Relaxed structures from a DFT study of an O vacancy in amorphous In-Ga-Zn oxide (In:Ga:Zn = 5:1:3)

They can include metastable forms and reference structures, such as a clean host or a free molecule. Learned potentials proposed many of the starting structures, and made any amorphous part.

A periodic cell (Ga8In40O95Zn24, charge +2), relaxed in r2SCAN:
167
Lattice="13.0195 0 0 0 13.0195 0 0 0 13.0195" pbc="T T T"
O 10.8 10.573 0.097
In 1.113 1.107 0.225
In 12.786 6.412 0.169
O 5.489 0.708 0.312
O 11.096 7.506 0.271
O 7.021 8.091 0.339
O 0.608 8.482 0.266
In 9.011 7.496 0.438
In 2.813 8.764 0.368
O 9.505 2.47 0.562
O 12.126 0.584 0.686
In 7.932 3.994 0.704
In 5.554 6.686 0.712
In 11.571 2.867 0.771
O 5.782 4.485 0.789
Ga 6.215 9.678 0.849
In 3.82 12.378 0.777
O 2.553 10.792 0.965
O 0.587 2.842 1.261
In 1.904 4.424 1.28
In 11.852 9.244 1.385
Zn 9.097 0.693 1.474
O 4.727 8.786 1.468
Zn 9.29 10.842 1.536
O 2.458 0.824 1.856
O 7.334 10.745 1.866
O 9.667 8.991 1.991
O 0.315 5.757 2.081
Zn 5.802 0.843 2.238
Zn 12.119 12.66 2.393
O 8.868 6.33 2.539
O 11.031 3.69 2.622
O 3.173 5.241 2.643
O 2.259 8.392 2.565
O 12.858 10.849 2.559
O 10.136 12.352 2.55
Zn 1.858 10.419 2.724
O 7.686 0.707 2.757
O 7.81 4.023 2.756
In 5.042 4.392 2.846
O 5.676 6.459 2.839
O 4.837 12.298 2.947
Zn 0.775 7.375 3.215
O 5.435 2.404 3.33
Ga 1.742 1.712 3.354
Ga 9.596 4.599 3.356
In 4.158 7.981 3.362
O 12.057 8.386 3.357
O 0.112 0.824 3.621
In 10.066 7.728 3.62
Zn 7.345 6.158 3.72
In 6.4 11.113 3.697
In 12.561 4.591 3.776
O 1.364 3.47 3.865
In 7.579 2.303 3.992
O 10.787 5.804 4.264
O 5.489 9.374 4.336
Zn 9.467 12.154 4.346
Zn 3.425 12.418 4.395
In 12.37 10.241 4.534
O 2.504 10.816 4.452
O 2.966 1.233 4.753
O 9.148 3.45 4.846
O 0.736 6.204 4.797
In 2.473 5.066 4.851
O 4.411 4.353 4.982
O 7.65 12.017 5.113
O 3.865 7.133 5.273
O 10.411 10.638 5.253
Ga 12.724 0.553 5.363
In 4.666 2.328 5.433
O 9.055 7.921 5.427
O 10.814 0.567 5.527
O 7.018 5.625 5.534
O 0.636 9.142 5.663
O 6.715 2.355 5.865
Zn 10.42 2.43 5.919
O 11.821 3.884 5.852
O 13.004 11.849 5.893
Zn 10.816 5.692 6.175
Zn 5.135 5.835 6.159
In 4.9 8.825 6.232
Zn 0.432 7.404 6.331
In 1.772 10.639 6.516
O 0.576 1.655 6.573
In 7.84 3.978 6.631
O 3.242 12.215 6.72
Zn 7.957 6.959 6.792
In 10.208 8.885 6.822
O 1.616 4.49 6.861
Ga 7.248 11.963 6.932
Ga 0.149 3.42 7.018
In 10.839 12.007 7.008
O 11.598 7.199 7.144
O 6.114 10.508 7.221
In 2.394 0.951 7.325
O 9.262 5.407 7.324
O 6.141 7.571 7.348
O 3.951 2.267 7.386
O 9.317 2.613 7.526
O 3.439 9.522 7.502
O 11.442 10.137 7.748
O 6.391 0.268 7.872
O 4.398 5.402 7.91
O 8.849 11.721 7.865
Zn 4.417 11.276 7.961
O 1.195 7.511 8.155
Zn 7.712 1.669 8.263
O 8.729 8.412 8.303
Zn 6.934 9.185 8.458
O 12.192 3.165 8.61
O 6.861 3.497 8.589
In 2.16 5.584 8.56
O 11.932 12.812 8.588
In 10.303 4.119 8.707
O 1.372 10.659 8.793
In 4.743 3.518 8.873
In 12.3 7.18 9.207
O 1.736 0.729 9.336
In 5.362 6.789 9.325
In 2.498 8.8 9.273
In 12.321 10.897 9.411
O 7.435 6.32 9.648
Zn 5.675 0.165 9.717
In 12.579 1.375 9.713
Ga 8.696 12.054 9.74
O 8.473 0.851 9.83
O 2.804 3.943 9.832
O 0.345 5.502 9.762
O 10.457 6.192 9.84
Ga 8.934 7.343 9.839
O 5.617 8.846 9.82
O 4.24 11.752 9.829
O 3.274 6.91 9.904
O 4.826 1.849 10.406
O 12.169 8.93 10.433
O 9.385 3.715 10.514
In 7.37 4.449 10.494
O 10.226 11.29 10.473
In 2.197 11.818 10.479
O 6.987 11.755 10.513
O 5.294 4.912 10.695
In 2.697 2.034 10.775
Zn 5.441 10.428 10.822
O 11.124 1.249 11.231
Zn 0.278 4.206 11.15
O 2.425 9.662 11.239
O 0.097 11.584 11.306
O 0.67 2.296 11.359
O 9.056 8.281 11.388
Zn 10.442 9.524 11.401
In 9.117 1.788 11.524
In 3.312 5.35 11.483
Zn 10.227 5.212 11.586
Zn 0.487 9.638 11.748
O 7.246 2.9 12.003
O 2.642 0.199 12.077
In 11.163 12.4 12.146
In 5.228 2.663 12.441
O 1.402 5.342 12.442
O 11.775 4.552 12.466
Zn 6.939 12.382 12.47
O 3.284 3.344 12.615
O 8.568 5.57 12.565
O 5.503 10.973 12.731
O 8.799 12.905 12.734
O 3.748 6.9 12.82

A periodic cell (Ga8In40O95Zn24, charge +2), relaxed in HSE06:
167
Lattice="13.0195 0 0 0 13.0195 0 0 0 13.0195" pbc="T T T"
O 10.815 10.569 0.101
In 1.087 1.106 0.209
In 12.789 6.412 0.18
O 5.449 0.725 0.311
O 11.111 7.502 0.298
O 0.618 8.48 0.274
In 9.028 7.497 0.446
O 7.036 8.079 0.37
In 2.82 8.758 0.381
O 9.51 2.481 0.547
O 12.123 0.571 0.676
In 7.924 3.998 0.691
In 5.553 6.697 0.72
In 11.558 2.893 0.772
O 5.782 4.502 0.784
In 3.799 12.403 0.772
Ga 6.228 9.674 0.855
O 2.594 10.785 0.969
O 0.567 2.842 1.229
In 1.89 4.403 1.218
In 11.857 9.236 1.391
Zn 9.089 0.696 1.476
O 4.741 8.781 1.469
Zn 9.304 10.829 1.554
O 2.427 0.83 1.838
O 7.343 10.729 1.883
O 9.685 8.979 2.001
O 0.324 5.742 2.072
Zn 5.788 0.865 2.235
Zn 12.109 12.649 2.386
O 11.022 3.712 2.611
O 3.116 5.118 2.642
O 8.864 6.344 2.59
O 2.284 8.387 2.57
O 12.847 10.834 2.569
O 10.122 12.353 2.56
O 7.671 0.75 2.749
O 7.821 4.035 2.732
Zn 1.851 10.416 2.716
In 5.009 4.395 2.822
O 5.632 6.45 2.838
O 4.848 12.313 2.95
Zn 0.794 7.36 3.208
O 5.43 2.437 3.322
Ga 1.725 1.687 3.358
Ga 9.591 4.616 3.354
In 4.182 8.041 3.382
O 12.069 8.381 3.36
O 0.116 0.78 3.636
In 10.083 7.727 3.632
Zn 7.309 6.154 3.716
In 6.415 11.144 3.689
In 12.545 4.598 3.765
O 1.282 3.415 3.906
In 7.56 2.341 3.972
O 10.801 5.803 4.265
O 5.491 9.437 4.354
O 2.476 10.844 4.448
Zn 9.491 12.145 4.371
Zn 3.434 12.423 4.389
In 12.382 10.236 4.543
O 2.987 1.246 4.725
O 9.136 3.456 4.831
In 2.419 4.963 4.839
O 0.761 6.189 4.791
O 4.374 4.367 4.978
O 7.658 12.013 5.116
O 3.924 7.209 5.277
O 10.438 10.634 5.27
Ga 12.731 0.537 5.38
In 4.658 2.351 5.426
O 9.098 7.92 5.444
O 7.007 5.624 5.541
O 10.827 0.563 5.554
O 0.633 9.151 5.684
O 6.697 2.385 5.835
Zn 10.406 2.433 5.909
O 11.813 3.88 5.861
O 13.004 11.837 5.91
Zn 5.108 5.852 6.144
Zn 10.817 5.692 6.178
In 4.933 8.848 6.248
Zn 0.455 7.402 6.329
In 1.781 10.644 6.507
O 0.588 1.645 6.58
In 7.833 3.979 6.621
O 3.226 12.227 6.728
Zn 7.962 6.959 6.782
In 10.229 8.866 6.849
O 1.598 4.479 6.873
Ga 7.256 11.967 6.934
Ga 0.134 3.405 7.021
In 10.846 12.001 7.024
O 11.616 7.193 7.152
O 6.127 10.516 7.242
In 2.398 0.955 7.346
O 9.262 5.388 7.323
O 3.941 2.277 7.373
O 6.157 7.584 7.36
O 9.296 2.619 7.514
O 3.447 9.53 7.5
O 11.412 10.143 7.78
O 6.395 0.273 7.864
O 4.399 5.409 7.91
O 8.855 11.757 7.87
Zn 4.411 11.279 7.958
O 1.208 7.502 8.162
Zn 7.712 1.67 8.268
O 8.746 8.397 8.317
Zn 6.948 9.178 8.471
O 12.164 3.144 8.605
O 6.84 3.496 8.572
In 2.165 5.582 8.557
O 11.943 12.799 8.599
In 10.284 4.101 8.703
O 1.381 10.656 8.795
In 4.727 3.526 8.861
In 12.309 7.164 9.203
O 1.742 0.732 9.341
In 5.372 6.79 9.319
In 2.501 8.798 9.26
In 12.342 10.888 9.407
Zn 5.667 0.166 9.706
In 12.571 1.368 9.713
O 0.349 5.491 9.736
O 7.435 6.309 9.678
Ga 8.7 12.074 9.745
O 8.468 0.867 9.845
O 2.806 3.949 9.831
O 10.463 6.179 9.831
Ga 8.94 7.325 9.848
O 5.645 8.831 9.841
O 4.235 11.751 9.83
O 3.285 6.913 9.892
O 4.81 1.859 10.401
O 12.178 8.915 10.418
O 9.368 3.714 10.507
In 7.351 4.423 10.462
O 10.216 11.297 10.484
In 2.197 11.812 10.477
O 6.988 11.769 10.502
O 5.29 4.911 10.677
In 2.69 2.042 10.771
Zn 5.45 10.431 10.817
Zn 0.279 4.214 11.143
O 11.12 1.226 11.221
O 2.427 9.654 11.223
O 0.668 2.295 11.341
O 0.098 11.567 11.296
O 9.083 8.259 11.398
Zn 10.445 9.529 11.391
In 9.125 1.789 11.53
In 3.322 5.368 11.468
Zn 10.224 5.205 11.58
Zn 0.498 9.614 11.734
O 7.236 2.915 12
O 2.615 0.199 12.073
In 11.172 12.387 12.139
In 5.222 2.67 12.423
O 1.405 5.365 12.422
O 11.783 4.56 12.461
Zn 6.941 12.376 12.461
O 3.288 3.359 12.593
O 8.613 5.575 12.614
O 5.534 10.964 12.732
O 8.787 12.923 12.735
O 3.757 6.902 12.823

A periodic cell (Ga8In40O95Zn24, charge +2), relaxed in r2SCAN:
167
Lattice="13.0195 0 0 0 13.0195 0 0 0 13.0195" pbc="T T T"
O 10.804 10.563 0.067
In 1.08 1.135 0.216
In 12.782 6.402 0.185
O 7.024 8.062 0.31
O 0.605 8.473 0.251
O 5.422 0.713 0.408
O 11.093 7.462 0.404
In 2.814 8.762 0.356
O 9.502 2.429 0.525
In 9.015 7.465 0.456
O 12.094 0.587 0.639
In 7.926 3.939 0.73
In 5.557 6.66 0.715
In 11.537 2.894 0.791
O 5.772 4.46 0.818
Ga 6.22 9.658 0.766
In 3.738 12.432 0.83
O 2.561 10.794 0.978
O 0.547 2.854 1.262
In 1.893 4.416 1.302
O 4.736 8.81 1.433
In 11.852 9.247 1.374
Zn 9.149 0.724 1.512
Zn 9.305 10.866 1.481
O 7.292 10.864 1.728
O 2.434 0.868 1.846
O 9.626 9.024 2
O 0.316 5.751 2.101
Zn 5.726 0.884 2.334
Zn 12.127 12.659 2.36
O 12.864 10.851 2.54
O 10.145 12.357 2.544
O 10.993 3.696 2.643
O 8.839 6.346 2.581
O 2.269 8.388 2.558
O 7.653 0.753 2.708
O 3.169 5.219 2.667
Zn 1.864 10.412 2.731
O 7.818 4.003 2.776
O 5.685 6.474 2.844
In 5.054 4.415 2.887
O 4.811 12.301 2.987
Zn 0.783 7.375 3.228
O 12.063 8.39 3.344
Ga 1.739 1.716 3.371
O 5.426 2.438 3.393
Ga 9.568 4.612 3.397
In 4.173 8.008 3.353
O 0.115 0.816 3.6
In 10.072 7.744 3.618
In 6.412 11.117 3.645
In 12.538 4.599 3.79
Zn 7.336 6.237 3.796
O 1.338 3.469 3.869
In 7.587 2.293 4.021
O 10.78 5.809 4.284
O 5.571 9.35 4.28
Zn 9.508 12.131 4.347
In 12.391 10.234 4.521
O 2.518 10.796 4.453
Zn 3.426 12.411 4.484
O 2.969 1.248 4.752
O 0.741 6.21 4.815
O 9.137 3.45 4.898
In 2.456 5.048 4.855
O 4.398 4.367 5.017
O 7.669 12.037 5.042
O 10.435 10.614 5.241
Ga 12.735 0.55 5.345
O 3.918 7.173 5.272
O 9.068 7.893 5.434
O 10.832 0.568 5.508
In 4.658 2.341 5.476
O 7.018 5.64 5.591
O 0.633 9.13 5.665
O 6.71 2.36 5.884
O 11.804 3.872 5.867
O 0.006 11.844 5.874
Zn 10.404 2.409 5.961
Zn 10.805 5.683 6.199
Zn 5.128 5.853 6.172
In 4.987 8.848 6.214
Zn 0.481 7.404 6.377
In 1.797 10.606 6.522
O 0.58 1.656 6.557
In 7.824 3.954 6.687
O 3.246 12.238 6.693
In 10.232 8.845 6.832
O 1.614 4.477 6.871
Zn 7.96 6.977 6.855
Ga 7.268 11.969 6.866
Ga 0.141 3.413 7.021
In 10.895 11.993 6.98
O 6.126 10.526 7.108
O 11.628 7.171 7.165
In 2.379 0.947 7.341
O 3.947 2.255 7.425
O 9.262 5.357 7.359
O 6.178 7.634 7.432
O 3.473 9.562 7.414
O 9.304 2.532 7.601
O 6.364 0.261 7.793
O 11.445 10.121 7.75
O 8.907 11.91 7.764
O 4.416 5.401 7.921
Zn 4.47 11.31 7.917
O 1.259 7.542 8.194
Zn 7.741 1.576 8.306
O 8.753 8.347 8.297
O 12.026 12.771 8.542
O 12.178 3.127 8.605
O 6.858 3.439 8.637
In 2.139 5.581 8.573
Zn 6.901 9.295 8.579
In 10.303 4.091 8.748
O 1.468 10.645 8.813
In 4.73 3.528 8.902
In 12.333 7.179 9.218
O 1.742 0.717 9.347
In 5.342 6.777 9.337
In 2.77 8.803 9.299
In 12.407 10.861 9.375
Zn 5.676 0.315 9.638
In 12.556 1.341 9.697
O 0.311 5.461 9.737
O 7.401 6.335 9.736
O 5.095 8.858 9.705
Ga 8.658 11.823 9.655
O 2.776 3.925 9.84
Ga 8.953 7.308 9.835
O 4.348 11.848 9.8
O 10.457 6.122 9.851
O 7.272 10.681 9.909
O 7.898 0.518 10.05
O 3.237 6.812 9.955
O 4.789 1.884 10.441
O 12.17 8.917 10.431
O 10.264 11.279 10.421
O 9.334 3.61 10.525
In 7.353 4.43 10.531
In 2.26 11.812 10.481
O 5.282 4.872 10.735
Zn 5.496 10.44 10.744
In 2.658 2.035 10.777
O 10.96 1.142 11.079
Zn 0.246 4.197 11.151
Zn 10.414 9.535 11.347
O 2.459 9.676 11.268
O 0.122 11.574 11.287
O 0.6 2.27 11.351
O 9.136 8.192 11.413
In 8.975 1.647 11.502
In 3.29 5.325 11.508
Zn 10.184 5.146 11.59
Zn 0.516 9.612 11.711
O 7.211 2.855 12.039
O 2.621 0.209 12.086
In 11.208 12.365 12.091
In 5.191 2.67 12.469
O 11.752 4.548 12.468
O 1.374 5.314 12.451
O 3.237 3.321 12.643
O 8.55 5.524 12.593
O 5.598 10.98 12.619
O 8.739 12.846 12.805
O 3.73 6.863 12.868
Zn 6.912 12.381 12.992

A periodic cell (Ga8In40O95Zn24, charge +2), relaxed in HSE06:
167
Lattice="13.0195 0 0 0 13.0195 0 0 0 13.0195" pbc="T T T"
O 10.817 10.56 0.074
In 1.047 1.137 0.196
In 12.787 6.408 0.193
O 7.042 8.044 0.347
O 0.618 8.474 0.262
O 5.385 0.722 0.408
O 11.109 7.468 0.409
In 2.828 8.764 0.365
O 9.503 2.44 0.518
In 9.035 7.463 0.462
O 12.094 0.565 0.631
In 7.918 3.944 0.718
In 5.555 6.668 0.72
In 11.518 2.924 0.787
O 5.769 4.47 0.809
Ga 6.24 9.649 0.771
In 3.699 12.475 0.849
O 2.608 10.793 0.991
O 0.519 2.856 1.224
In 1.871 4.396 1.242
O 4.753 8.8 1.431
In 11.855 9.241 1.384
Zn 9.136 0.723 1.515
Zn 9.313 10.854 1.496
O 7.298 10.848 1.749
O 2.394 0.885 1.831
O 9.645 9.011 2.007
O 0.32 5.739 2.09
Zn 5.72 0.901 2.334
Zn 12.116 12.647 2.359
O 10.987 3.72 2.631
O 8.841 6.359 2.623
O 2.296 8.382 2.562
O 12.856 10.836 2.554
O 10.131 12.357 2.553
O 7.642 0.794 2.711
O 3.107 5.099 2.662
Zn 1.86 10.405 2.728
O 7.825 4.026 2.755
O 5.639 6.456 2.839
In 5.008 4.412 2.855
O 4.818 12.321 2.999
Zn 0.801 7.361 3.22
O 12.072 8.385 3.349
Ga 1.717 1.694 3.382
O 5.42 2.468 3.383
Ga 9.567 4.629 3.394
In 4.2 8.06 3.368
O 0.118 0.769 3.62
In 10.084 7.746 3.63
In 6.421 11.146 3.642
In 12.521 4.611 3.78
Zn 7.301 6.207 3.775
O 1.251 3.417 3.908
In 7.565 2.337 4.002
O 10.79 5.81 4.287
O 5.572 9.406 4.292
Zn 9.524 12.122 4.369
In 12.402 10.231 4.533
O 2.487 10.823 4.453
Zn 3.433 12.416 4.494
O 2.986 1.264 4.727
In 2.398 4.944 4.846
O 0.765 6.196 4.808
O 9.126 3.456 4.881
O 4.355 4.377 5.007
O 7.675 12.031 5.045
O 3.983 7.242 5.274
O 10.463 10.618 5.258
Ga 12.741 0.536 5.368
O 10.846 0.569 5.539
In 4.65 2.363 5.469
O 9.116 7.902 5.453
O 7.008 5.638 5.591
O 0.624 9.14 5.693
O 6.691 2.394 5.856
O 11.797 3.872 5.877
O 0.005 11.834 5.898
Zn 10.392 2.416 5.952
Zn 5.104 5.861 6.147
Zn 10.808 5.684 6.204
In 5.013 8.87 6.226
Zn 0.506 7.4 6.377
In 1.808 10.608 6.516
O 0.593 1.648 6.569
In 7.818 3.957 6.678
O 3.232 12.252 6.7
Zn 7.967 6.982 6.834
O 1.596 4.467 6.884
In 10.258 8.827 6.863
Ga 7.276 11.977 6.869
Ga 0.126 3.399 7.028
In 10.901 11.99 6.998
O 6.131 10.542 7.116
O 11.648 7.165 7.177
In 2.384 0.952 7.366
O 3.94 2.265 7.412
O 9.259 5.343 7.355
O 6.203 7.657 7.438
O 3.477 9.569 7.411
O 9.288 2.546 7.589
O 6.375 0.272 7.79
O 11.413 10.132 7.787
O 8.914 11.938 7.766
O 4.428 5.405 7.917
Zn 4.461 11.309 7.915
O 1.278 7.532 8.201
Zn 7.751 1.579 8.32
O 8.773 8.326 8.308
O 12.15 3.111 8.604
O 6.842 3.44 8.623
In 2.141 5.577 8.573
Zn 6.923 9.296 8.573
O 12.032 12.762 8.561
In 10.284 4.081 8.743
O 1.483 10.643 8.821
In 4.718 3.535 8.891
In 12.347 7.166 9.214
In 5.353 6.777 9.318
In 2.789 8.799 9.296
O 1.75 0.718 9.356
In 12.433 10.853 9.372
Zn 5.652 0.322 9.615
In 12.541 1.338 9.7
O 0.314 5.452 9.715
O 5.089 8.845 9.699
Ga 8.666 11.833 9.655
O 2.78 3.929 9.837
O 10.46 6.106 9.84
O 7.395 6.327 9.77
Ga 8.956 7.289 9.843
O 4.344 11.846 9.801
O 3.252 6.804 9.941
O 7.284 10.688 9.89
O 7.92 0.528 10.053
O 4.773 1.889 10.435
O 12.185 8.902 10.415
O 10.259 11.28 10.436
O 9.316 3.605 10.516
In 7.336 4.406 10.502
In 2.264 11.807 10.484
O 5.278 4.856 10.721
Zn 5.513 10.431 10.728
In 2.65 2.044 10.775
O 10.959 1.126 11.085
Zn 0.246 4.208 11.145
O 0.597 2.272 11.331
Zn 10.424 9.532 11.342
O 2.468 9.668 11.264
O 0.124 11.555 11.279
O 9.157 8.175 11.418
In 8.981 1.641 11.512
In 3.301 5.339 11.495
Zn 10.18 5.139 11.581
Zn 0.53 9.587 11.7
O 7.205 2.864 12.037
O 2.591 0.212 12.087
In 11.223 12.348 12.083
In 5.187 2.678 12.449
O 1.376 5.339 12.431
O 11.757 4.561 12.463
O 3.241 3.332 12.619
O 8.592 5.526 12.637
O 5.648 10.946 12.602
O 8.711 12.871 12.811
O 3.741 6.866 12.863
Zn 6.893 12.384 12.987

A periodic cell (Ga8In40O95Zn24, charge +2), relaxed in r2SCAN:
167
Lattice="13.0195 0 0 0 13.0195 0 0 0 13.0195" pbc="T T T"
O 3.622 6.769 0.009
In 12.801 6.35 0.107
O 10.807 10.468 0.102
In 1.071 0.977 0.231
O 0.552 8.433 0.215
O 5.462 0.728 0.31
O 6.984 8.024 0.423
In 2.772 8.74 0.386
O 9.456 2.366 0.543
In 8.996 7.399 0.494
O 11.087 7.266 0.615
O 12.071 0.509 0.654
In 11.525 2.778 0.717
In 7.891 3.923 0.737
O 5.71 4.38 0.821
Ga 6.207 9.654 0.843
In 3.787 12.379 0.764
In 5.456 6.7 0.908
O 2.51 10.793 0.908
In 1.878 4.249 1.006
O 0.524 2.715 1.386
In 11.827 9.125 1.423
Zn 9.071 0.667 1.511
O 4.707 8.841 1.54
Zn 9.335 10.793 1.515
O 7.344 10.891 1.667
O 2.434 0.759 1.812
O 0.549 5.75 2.002
O 9.611 8.945 2.042
Zn 5.618 1.016 2.206
Zn 12.09 12.647 2.406
O 10.963 3.773 2.484
O 2.179 8.494 2.531
Zn 1.696 10.54 2.631
O 12.766 10.798 2.575
O 10.111 12.346 2.557
O 7.534 0.605 2.711
O 2.833 3.712 2.722
O 8.763 6.26 2.675
O 7.837 3.858 2.776
In 4.825 4.255 2.839
O 4.8 12.369 2.845
O 5.466 6.228 2.916
Ga 1.703 1.924 3.187
Zn 0.854 7.387 3.296
Ga 9.539 4.519 3.401
O 12.042 8.304 3.426
O 0.218 0.705 3.544
O 5.472 2.396 3.466
In 12.516 4.718 3.527
In 3.962 8.859 3.578
In 6.587 11.507 3.564
Zn 7.174 6.008 3.746
In 10.029 7.651 3.659
In 7.578 2.166 4.062
O 0.74 3.244 4.285
O 10.79 5.687 4.327
O 5.724 9.789 4.328
O 2.76 10.705 4.261
Zn 3.371 12.507 4.301
Zn 9.617 12.204 4.411
In 12.38 10.174 4.585
O 2.893 1.326 4.667
O 0.804 6.147 4.801
O 9.151 3.341 4.895
O 4.189 4.394 5.011
In 2.152 4.563 5.04
O 7.785 12.283 5.119
O 4.153 7.567 5.224
Ga 12.847 0.582 5.297
O 10.45 10.636 5.286
O 10.92 0.567 5.509
In 4.62 2.337 5.473
O 9.131 7.851 5.515
O 0.824 9.107 5.526
O 6.903 5.606 5.599
O 0.126 11.842 5.821
O 6.667 2.357 5.907
Zn 4.96 5.96 6.006
Zn 10.366 2.342 6.052
Zn 10.748 5.749 6.255
Zn 0.526 7.42 6.339
In 5.268 9.007 6.252
In 1.911 10.596 6.474
O 11.474 3.909 6.629
O 3.265 12.282 6.613
O 0.485 1.622 6.696
In 7.778 3.956 6.683
Zn 7.949 6.932 6.843
In 10.234 8.88 6.899
Ga 7.359 12.058 6.915
O 1.501 4.386 7.036
In 10.972 12.013 7.001
O 11.672 7.228 7.132
O 6.278 10.601 7.24
Ga 0.047 3.337 7.322
In 2.343 0.93 7.359
O 3.876 2.29 7.401
O 9.155 5.394 7.384
O 3.605 9.651 7.399
O 6.322 7.725 7.517
O 9.223 2.499 7.64
O 11.602 10.118 7.671
O 6.339 0.273 7.833
O 4.381 5.482 7.845
O 8.982 11.928 7.826
Zn 4.539 11.422 7.885
O 1.319 7.599 8.142
Zn 7.671 1.615 8.36
O 8.864 8.433 8.43
O 6.805 3.469 8.626
In 2.17 5.651 8.571
O 12.05 12.74 8.593
In 10.348 4.051 8.67
Zn 7.011 9.322 8.701
O 1.52 10.652 8.795
In 4.691 3.576 8.857
O 12.297 3.102 9.035
In 12.355 7.217 9.177
In 5.381 6.803 9.299
In 2.848 8.853 9.263
O 1.764 0.694 9.375
In 12.454 10.829 9.379
Zn 5.694 0.328 9.706
O 0.352 5.541 9.698
O 5.122 8.873 9.739
Ga 8.678 11.836 9.706
O 2.763 3.941 9.812
O 10.505 6.093 9.836
O 7.423 6.366 9.788
O 4.383 11.856 9.803
In 12.595 1.203 9.86
Ga 9.01 7.273 9.869
O 3.279 6.861 9.963
O 7.878 0.519 10.081
O 7.323 10.686 10.065
O 4.786 1.916 10.409
O 12.175 8.92 10.431
O 10.286 11.251 10.437
O 9.342 3.596 10.467
In 7.365 4.44 10.497
In 2.3 11.795 10.482
O 5.279 4.897 10.674
In 2.663 2.042 10.781
Zn 5.491 10.45 10.778
Zn 0.16 4.114 10.947
O 10.958 1.112 11.18
Zn 10.4 9.514 11.339
O 2.464 9.661 11.264
O 0.122 11.597 11.295
In 8.973 1.658 11.503
O 0.638 2.203 11.467
In 3.318 5.361 11.463
O 9.2 8.114 11.487
Zn 10.2 5.077 11.567
Zn 0.525 9.635 11.724
O 7.229 2.885 11.998
O 2.669 0.178 12.058
In 11.139 12.301 12.148
O 1.343 5.263 12.287
In 5.213 2.686 12.414
O 11.785 4.446 12.415
O 3.252 3.328 12.548
O 8.592 5.478 12.614
O 5.544 10.967 12.676
O 8.767 12.804 12.777
Zn 6.939 12.328 12.97
